Relaxed structures: R-3m NaErS2(0001) on P63mc ZnO(0001)B

6 cells of NaErS2(0001) on 8 of ZnO(0001)B, with [1-100] along [11-20]; the film is strained by −4.7% and −4.7% in the plane and +3.7% along its normal. The learned potential PET-MAD placed the film on the substrate, for up to three pairs of terminations. DFT then relaxed up to 6 Å on each side of the interface, with the rest of the substrate held and the rest of the film rigid, and the same atoms of each slab alone.

The interface (18 Er, 18 Na, 72 O, 36 S and 72 Zn atoms), relaxed in r2SCAN+rVV10:
216
Lattice="6.4641 0 0 0 11.1961 0 0 0 56" pbc="T T F"
Zn 3.262 1.895 6.633
Zn 6.437 1.898 6.638
Zn 4.85 4.635 6.638
Zn 0.03 7.493 6.633
Zn 3.205 7.496 6.638
Zn 1.618 10.233 6.638
O 1.617 0.942 6.893
O 4.85 0.963 6.905
O 3.241 3.739 6.905
O 6.46 3.741 6.909
O 4.849 6.54 6.893
O 1.618 6.561 6.905
O 0.009 9.336 6.905
O 3.228 9.339 6.909
Zn 4.848 0.887 8.84
Zn 0.043 3.761 8.846
Zn 3.189 3.76 8.844
Zn 1.616 6.485 8.84
Zn 3.275 9.359 8.846
Zn 6.421 9.358 8.844
Zn 1.617 0.937 8.977
Zn 4.849 6.535 8.977
O 3.239 1.874 9.519
O 6.459 1.873 9.519
O 4.848 4.663 9.52
O 0.007 7.472 9.519
O 3.227 7.471 9.519
O 1.615 10.261 9.52
O 1.617 4.67 9.558
O 4.849 10.268 9.558
Zn 0 1.866 11.495
Zn 3.232 1.866 11.495
Zn 1.616 4.665 11.495
Zn 4.848 4.665 11.495
Zn 0 7.464 11.495
Zn 3.232 7.464 11.495
Zn 1.616 10.263 11.495
Zn 4.848 10.263 11.495
O 1.616 0.933 12.12
O 4.848 0.933 12.12
O 0 3.732 12.12
O 3.232 3.732 12.12
O 1.616 6.531 12.12
O 4.848 6.531 12.12
O 0 9.33 12.12
O 3.232 9.33 12.12
Zn 1.616 0.933 14.095
Zn 4.848 0.933 14.095
Zn 0 3.732 14.095
Zn 3.232 3.732 14.095
Zn 1.616 6.531 14.095
Zn 4.848 6.531 14.095
Zn 0 9.33 14.095
Zn 3.232 9.33 14.095
O 0 1.866 14.721
O 3.232 1.866 14.721
O 1.616 4.665 14.721
O 4.848 4.665 14.721
O 0 7.464 14.721
O 3.232 7.464 14.721
O 1.616 10.263 14.721
O 4.848 10.263 14.721
Zn 0 1.866 16.696
Zn 3.232 1.866 16.696
Zn 1.616 4.665 16.696
Zn 4.848 4.665 16.696
Zn 0 7.464 16.696
Zn 3.232 7.464 16.696
Zn 1.616 10.263 16.696
Zn 4.848 10.263 16.696
O 1.616 0.933 17.322
O 4.848 0.933 17.322
O 0 3.732 17.322
O 3.232 3.732 17.322
O 1.616 6.531 17.322
O 4.848 6.531 17.322
O 0 9.33 17.322
O 3.232 9.33 17.322
Zn 1.616 0.933 19.297
Zn 4.848 0.933 19.297
Zn 0 3.732 19.297
Zn 3.232 3.732 19.297
Zn 1.616 6.531 19.297
Zn 4.848 6.531 19.297
Zn 0 9.33 19.297
Zn 3.232 9.33 19.297
O 0 1.866 19.923
O 3.232 1.866 19.923
O 1.616 4.665 19.923
O 4.848 4.665 19.923
O 0 7.464 19.923
O 3.232 7.464 19.923
O 1.616 10.263 19.923
O 4.848 10.263 19.923
Zn 0 1.866 21.898
Zn 3.232 1.866 21.898
Zn 1.616 4.665 21.898
Zn 4.848 4.665 21.898
Zn 0 7.464 21.898
Zn 3.232 7.464 21.898
Zn 1.616 10.263 21.898
Zn 4.848 10.263 21.898
O 1.616 0.933 22.524
O 4.848 0.933 22.524
O 0 3.732 22.524
O 3.232 3.732 22.524
O 1.616 6.531 22.524
O 4.848 6.531 22.524
O 0 9.33 22.524
O 3.232 9.33 22.524
Zn 1.598 0.948 24.495
Zn 4.867 0.923 24.506
Zn 0.003 3.705 24.498
Zn 3.218 3.783 24.5
Zn 1.61 6.509 24.475
Zn 4.858 6.493 24.471
Zn 3.238 9.345 24.482
Zn 6.459 9.328 24.497
O 3.237 1.892 25.005
O 6.463 7.447 25.09
O 3.237 7.454 25.055
O 1.617 10.258 25.101
O 6.46 1.869 25.171
O 1.582 4.681 25.206
O 4.869 4.654 25.162
O 4.847 10.24 25.18
Zn 3.245 2.01 26.948
Zn 6.416 7.332 27.021
Zn 3.303 7.409 26.972
Zn 4.878 4.634 27.142
Zn 1.623 10.386 27.053
Zn 0.001 1.774 27.194
Zn 1.568 4.674 27.188
Zn 4.861 10.322 27.152
O 1.704 0.995 27.637
O 4.776 0.966 27.669
O 3.213 3.805 27.711
O 0.067 9.239 27.745
O 4.83 6.516 27.769
O 1.659 6.659 27.861
O 3.154 9.24 27.851
O 0.001 3.686 27.96
Zn 1.594 8.439 28.88
Na 3.278 5.396 29.322
Na 4.934 8.516 29.261
Na 3.232 1.025 29.355
Zn 0.007 3.333 29.834
S 1.055 1.412 31.031
S 4.378 3.211 31.052
S 1.077 5.059 31.105
S 1.072 8.75 31.093
S 4.354 10.602 31.173
S 4.316 6.912 31.272
Er 2.169 10.673 32.605
Er 5.408 1.303 32.663
Er 2.187 3.193 32.669
Er 5.41 5.056 32.739
Er 2.161 6.916 32.725
Er 5.38 8.789 32.759
S 3.249 1.323 34.211
S 0.043 3.168 34.249
S 0.048 10.668 34.245
S 3.242 5.035 34.272
S 0.018 6.916 34.305
S 3.198 8.819 34.258
Na 1.094 1.324 36.087
Na 4.326 3.19 36.087
Na 1.094 5.056 36.087
Na 4.326 6.922 36.087
Na 1.094 8.788 36.087
Na 4.326 10.654 36.087
S 5.403 1.323 37.904
S 2.171 3.189 37.904
S 5.403 5.055 37.904
S 2.171 6.921 37.904
S 5.403 8.787 37.904
S 2.171 10.654 37.904
Er 3.25 1.323 39.48
Er 0.017 3.189 39.48
Er 3.25 5.055 39.48
Er 0.017 6.921 39.48
Er 3.25 8.787 39.48
Er 0.017 10.653 39.48
S 1.094 1.323 41.057
S 4.326 3.189 41.057
S 1.094 5.055 41.057
S 4.326 6.921 41.057
S 1.094 8.787 41.057
S 4.326 10.653 41.057
Na 5.403 1.324 42.873
Na 2.171 3.19 42.873
Na 5.403 5.056 42.873
Na 2.171 6.922 42.873
Na 5.403 8.788 42.873
Na 2.171 10.654 42.873
S 3.24 1.324 44.686
S 0.024 3.189 44.672
S 3.24 5.056 44.686
S 0.024 6.921 44.672
S 3.24 8.788 44.686
S 0.024 10.653 44.672
Er 1.08 1.32 46.286
Er 4.341 3.187 46.282
Er 1.08 5.052 46.286
Er 4.341 6.919 46.282
Er 1.08 8.784 46.286
Er 4.341 10.651 46.282
S 5.428 1.323 47.877
S 2.149 3.189 47.904
S 5.428 5.055 47.877
S 2.149 6.921 47.904
S 5.428 8.787 47.877
S 2.149 10.653 47.904
Na 3.272 1.322 49.332
Na 3.272 5.054 49.332
Na 3.272 8.786 49.332

The strained slab of R-3m NaErS2(0001) alone (18 Er, 18 Na and 36 S atoms), relaxed in r2SCAN+rVV10:
72
Lattice="6.4641 0 0 0 11.1961 0 0 0 33.6" pbc="T T F"
Na 5.496 8.795 6.932
Na 3.222 1.258 7.056
Na 3.221 5.136 7.056
S 1.062 1.324 8.493
S 4.336 3.197 8.455
S 1.061 5.07 8.494
S 4.348 6.975 8.507
S 1.091 8.795 8.531
S 4.348 10.615 8.506
Er 2.149 3.197 10.05
Er 5.412 1.33 10.055
Er 5.412 5.064 10.056
Er 2.157 6.932 10.051
Er 2.157 10.658 10.05
Er 5.42 8.795 10.179
S 3.252 1.333 11.619
S 0.007 3.197 11.629
S 3.252 5.06 11.619
S 0.021 6.904 11.665
S 3.229 8.795 11.657
S 0.021 10.686 11.665
Na 1.093 1.331 13.465
Na 4.325 3.197 13.465
Na 1.093 5.063 13.465
Na 4.325 6.929 13.465
Na 1.093 8.795 13.465
Na 4.325 10.661 13.465
S 5.402 1.331 15.282
S 2.17 3.197 15.282
S 5.402 5.063 15.282
S 2.17 6.929 15.282
S 5.402 8.795 15.282
S 2.17 10.661 15.282
Er 3.248 1.331 16.859
Er 0.016 3.197 16.859
Er 3.248 5.063 16.859
Er 0.016 6.929 16.859
Er 3.248 8.795 16.859
Er 0.016 10.661 16.859
S 1.093 1.331 18.435
S 4.325 3.197 18.435
S 1.093 5.063 18.435
S 4.325 6.929 18.435
S 1.093 8.795 18.435
S 4.325 10.661 18.435
Na 5.402 1.331 20.252
Na 2.17 3.197 20.252
Na 5.402 5.063 20.252
Na 2.17 6.929 20.252
Na 5.402 8.795 20.252
Na 2.17 10.661 20.252
S 3.239 1.331 22.065
S 0.023 3.197 22.051
S 3.239 5.063 22.065
S 0.023 6.929 22.051
S 3.239 8.795 22.065
S 0.023 10.661 22.051
Er 1.079 1.328 23.665
Er 4.34 3.194 23.66
Er 1.079 5.06 23.665
Er 4.34 6.926 23.66
Er 1.079 8.792 23.665
Er 4.34 10.658 23.66
S 5.426 1.331 25.256
S 2.148 3.196 25.282
S 5.426 5.063 25.256
S 2.148 6.928 25.282
S 5.426 8.795 25.256
S 2.148 10.66 25.282
Na 3.271 1.329 26.711
Na 3.271 5.061 26.711
Na 3.271 8.793 26.711

The interface (18 Er, 18 Na, 72 O, 36 S and 72 Zn atoms), relaxed in r2SCAN+rVV10:
216
Lattice="6.4641 0 0 0 11.1961 0 0 0 57.6" pbc="T T F"
O 0.003 0.006 6.634
O 3.235 5.604 6.634
Zn 1.461 0.849 7.661
Zn 5.008 0.848 7.659
Zn 3.236 3.92 7.657
Zn 1.776 6.446 7.659
Zn 4.693 6.447 7.661
Zn 0.004 9.518 7.657
O 3.234 1.876 8.092
O 0.002 7.474 8.092
Zn 0.002 3.741 8.296
Zn 3.234 9.339 8.296
O 0 1.903 8.553
O 1.592 4.659 8.555
O 4.874 4.66 8.557
O 3.232 7.501 8.553
O 1.642 10.258 8.557
O 4.824 10.257 8.555
Zn 3.234 1.869 10.171
Zn 0.002 7.467 10.171
Zn 0.002 1.839 10.502
Zn 1.644 4.684 10.504
Zn 4.822 4.685 10.506
Zn 3.234 7.437 10.502
Zn 1.59 10.283 10.506
Zn 4.876 10.282 10.504
O 1.668 0.968 11.038
O 4.8 0.967 11.037
O 3.234 3.676 11.037
O 1.568 6.565 11.037
O 4.9 6.566 11.038
O 0.002 9.275 11.037
O 0.001 3.735 11.073
O 3.233 9.333 11.073
Zn 1.616 0.933 13.017
Zn 4.848 0.933 13.017
Zn 0 3.732 13.017
Zn 3.232 3.732 13.017
Zn 1.616 6.531 13.017
Zn 4.848 6.531 13.017
Zn 0 9.33 13.017
Zn 3.232 9.33 13.017
O 0 1.866 13.642
O 3.232 1.866 13.642
O 1.616 4.665 13.642
O 4.848 4.665 13.642
O 0 7.464 13.642
O 3.232 7.464 13.642
O 1.616 10.263 13.642
O 4.848 10.263 13.642
Zn 0 1.866 15.618
Zn 3.232 1.866 15.618
Zn 1.616 4.665 15.618
Zn 4.848 4.665 15.618
Zn 0 7.464 15.618
Zn 3.232 7.464 15.618
Zn 1.616 10.263 15.618
Zn 4.848 10.263 15.618
O 1.616 0.933 16.243
O 4.848 0.933 16.243
O 0 3.732 16.243
O 3.232 3.732 16.243
O 1.616 6.531 16.243
O 4.848 6.531 16.243
O 0 9.33 16.243
O 3.232 9.33 16.243
Zn 1.616 0.933 18.219
Zn 4.848 0.933 18.219
Zn 0 3.732 18.219
Zn 3.232 3.732 18.219
Zn 1.616 6.531 18.219
Zn 4.848 6.531 18.219
Zn 0 9.33 18.219
Zn 3.232 9.33 18.219
O 0 1.866 18.844
O 3.232 1.866 18.844
O 1.616 4.665 18.844
O 4.848 4.665 18.844
O 0 7.464 18.844
O 3.232 7.464 18.844
O 1.616 10.263 18.844
O 4.848 10.263 18.844
Zn 0 1.866 20.82
Zn 3.232 1.866 20.82
Zn 1.616 4.665 20.82
Zn 4.848 4.665 20.82
Zn 0 7.464 20.82
Zn 3.232 7.464 20.82
Zn 1.616 10.263 20.82
Zn 4.848 10.263 20.82
O 1.616 0.933 21.445
O 4.848 0.933 21.445
O 0 3.732 21.445
O 3.232 3.732 21.445
O 1.616 6.531 21.445
O 4.848 6.531 21.445
O 0 9.33 21.445
O 3.232 9.33 21.445
Zn 1.616 0.933 23.421
Zn 4.848 0.933 23.421
Zn 0 3.732 23.421
Zn 3.232 3.732 23.421
Zn 1.616 6.531 23.421
Zn 4.848 6.531 23.421
Zn 0 9.33 23.421
Zn 3.232 9.33 23.421
O 0 1.866 24.046
O 3.232 1.866 24.046
O 1.616 4.665 24.046
O 4.848 4.665 24.046
O 0 7.464 24.046
O 3.232 7.464 24.046
O 1.616 10.263 24.046
O 4.848 10.263 24.046
Zn 6.45 1.85 26.023
Zn 3.25 1.858 26.025
Zn 1.62 4.632 25.985
Zn 4.85 4.707 26.04
Zn 3.28 7.444 26.004
Zn 6.42 7.44 26.002
Zn 1.621 10.254 26.006
Zn 4.844 10.317 26.046
O 1.618 6.527 26.535
O 1.62 0.919 26.567
O 0.004 3.728 26.606
O 3.233 3.733 26.616
O 4.85 6.548 26.697
O 3.252 9.326 26.673
O 6.444 9.329 26.652
O 4.849 0.949 26.787
Zn 1.627 0.919 28.539
Zn 1.624 6.305 28.455
Zn 0.263 9.032 28.537
Zn 3.261 3.803 28.594
Zn 6.448 3.789 28.576
Zn 2.964 9.021 28.567
Zn 4.848 1.477 28.755
Zn 4.854 6.526 28.816
O 4.863 4.651 29.112
O 1.613 10.245 29.119
O 0.131 1.965 29.21
O 3.108 1.98 29.211
O 0.12 7.3 29.213
O 3.121 7.285 29.225
Na 1.552 2.743 31.065
Na 1.54 6.853 31.16
Na 1.513 10.464 31.316
S 5.846 2.949 32.837
S 2.604 4.822 32.777
S 5.833 6.713 32.845
S 2.625 1.085 32.889
S 2.621 8.591 32.879
S 5.806 10.431 32.869
Er 0.438 1.108 34.411
Er 3.702 2.981 34.359
Er 0.446 4.83 34.35
Er 3.694 6.684 34.356
Er 0.435 8.559 34.409
Er 3.693 10.431 34.443
S 4.753 1.121 36.005
S 1.544 2.982 35.977
S 4.764 4.835 35.971
S 1.541 6.684 35.974
S 4.75 8.543 36.002
S 1.519 10.43 36.011
Na 2.606 1.101 37.804
Na 5.838 2.967 37.804
Na 2.606 4.833 37.804
Na 5.838 6.699 37.804
Na 2.606 8.566 37.804
Na 5.838 10.432 37.804
S 0.452 1.101 39.621
S 3.684 2.967 39.621
S 0.452 4.833 39.621
S 3.684 6.699 39.621
S 0.452 8.565 39.621
S 3.684 10.431 39.621
Er 4.762 1.101 41.198
Er 1.53 2.967 41.198
Er 4.762 4.833 41.198
Er 1.53 6.699 41.198
Er 4.762 8.565 41.198
Er 1.53 10.431 41.198
S 2.607 1.101 42.774
S 5.839 2.967 42.774
S 2.607 4.833 42.774
S 5.839 6.699 42.774
S 2.607 8.565 42.774
S 5.839 10.431 42.774
Na 0.452 1.101 44.591
Na 3.683 2.967 44.591
Na 0.452 4.833 44.591
Na 3.683 6.699 44.591
Na 0.452 8.566 44.591
Na 3.683 10.432 44.591
S 4.768 1.101 46.39
S 1.521 2.968 46.403
S 4.768 4.833 46.39
S 1.521 6.7 46.403
S 4.768 8.565 46.39
S 1.521 10.432 46.403
Er 2.622 1.098 47.999
Er 5.824 2.964 48.003
Er 2.622 4.831 47.999
Er 5.824 6.696 48.003
Er 2.622 8.563 47.999
Er 5.824 10.428 48.003
S 0.43 1.101 49.621
S 3.708 2.967 49.594
S 0.43 4.832 49.621
S 3.708 6.699 49.594
S 0.43 8.565 49.621
S 3.708 10.431 49.594
Na 1.553 2.965 51.05
Na 1.553 6.697 51.05
Na 1.553 10.43 51.05
